Relaxed crystal structures

Ag2TeS3 (Cc), relaxed in PBE:
{"group": "Cc", "cell": {"a": 6.911, "b": 11.669, "c": 8.249, "beta": 117.01}, "sites": [["Ag", "4a", 0, 0.0385, 0], ["Ag", "4a", 0.0078, 0.2897, 0.4571], ["Te", "4a", 0.0147, 0.3873, 0.9811], ["S", "4a", 0.2305, 0.2186, 0.0872], ["S", "4a", 0.2644, 0.4672, 0.6698], ["S", "4a", 0.2854, 0.1347, 0.6319]]}

AgAlTe2 (I-42d), relaxed in PBE:
{"group": "I-42d", "cell": {"a": 6.412, "c": 12.227}, "sites": [["Ag", "4a", 0, 0, 0], ["Al", "4b", 0, 0, 0.5], ["Te", "8d", 0.2705, 0.25, 0.125]]}

KAlTe2 (I4/mcm), relaxed in PBE:
{"group": "I4/mcm", "cell": {"a": 8.755, "c": 7.014}, "sites": [["K", "4a", 0, 0, 0.25], ["Al", "4b", 0, 0.5, 0.25], ["Te", "8h", 0.1626, 0.6626, 0]]}

RbYTe2 (P63/mmc), relaxed in PBE:
{"group": "P6_3/mmc", "cell": {"a": 4.522, "c": 17.14}, "sites": [["Y", "2a", 0, 0, 0], ["Rb", "2d", "1/3", "2/3", 0.75], ["Te", "4f", "1/3", "2/3", 0.0995]]}

KLuTe2 (R-3m), relaxed in PBE:
{"group": "R-3m", "cell": {"a": 4.433, "c": 24.703}, "sites": [["K", "3a", 0, 0, 0], ["Lu", "3b", 0, 0, 0.5], ["Te", "6c", 0, 0, 0.2349]]}

NaYTe2 (R-3m), relaxed in PBE:
{"group": "R-3m", "cell": {"a": 4.431, "c": 22.677}, "sites": [["Na", "3a", 0, 0, 0], ["Y", "3b", 0, 0, 0.5], ["Te", "6c", 0, 0, 0.2439]]}

Rb2HfTe3 (Cmc21), relaxed in PBE:
{"group": "Cmc2_1", "cell": {"a": 14.07, "b": 9.665, "c": 7.738}, "sites": [["Hf", "4a", 0, 0.084, 0.239], ["Te", "4a", 0, 0.3597, 0.1909], ["Te", "8b", 0.1391, 0.9805, 0.0026], ["Rb", "8b", 0.1569, 0.665, 0.2769]]}
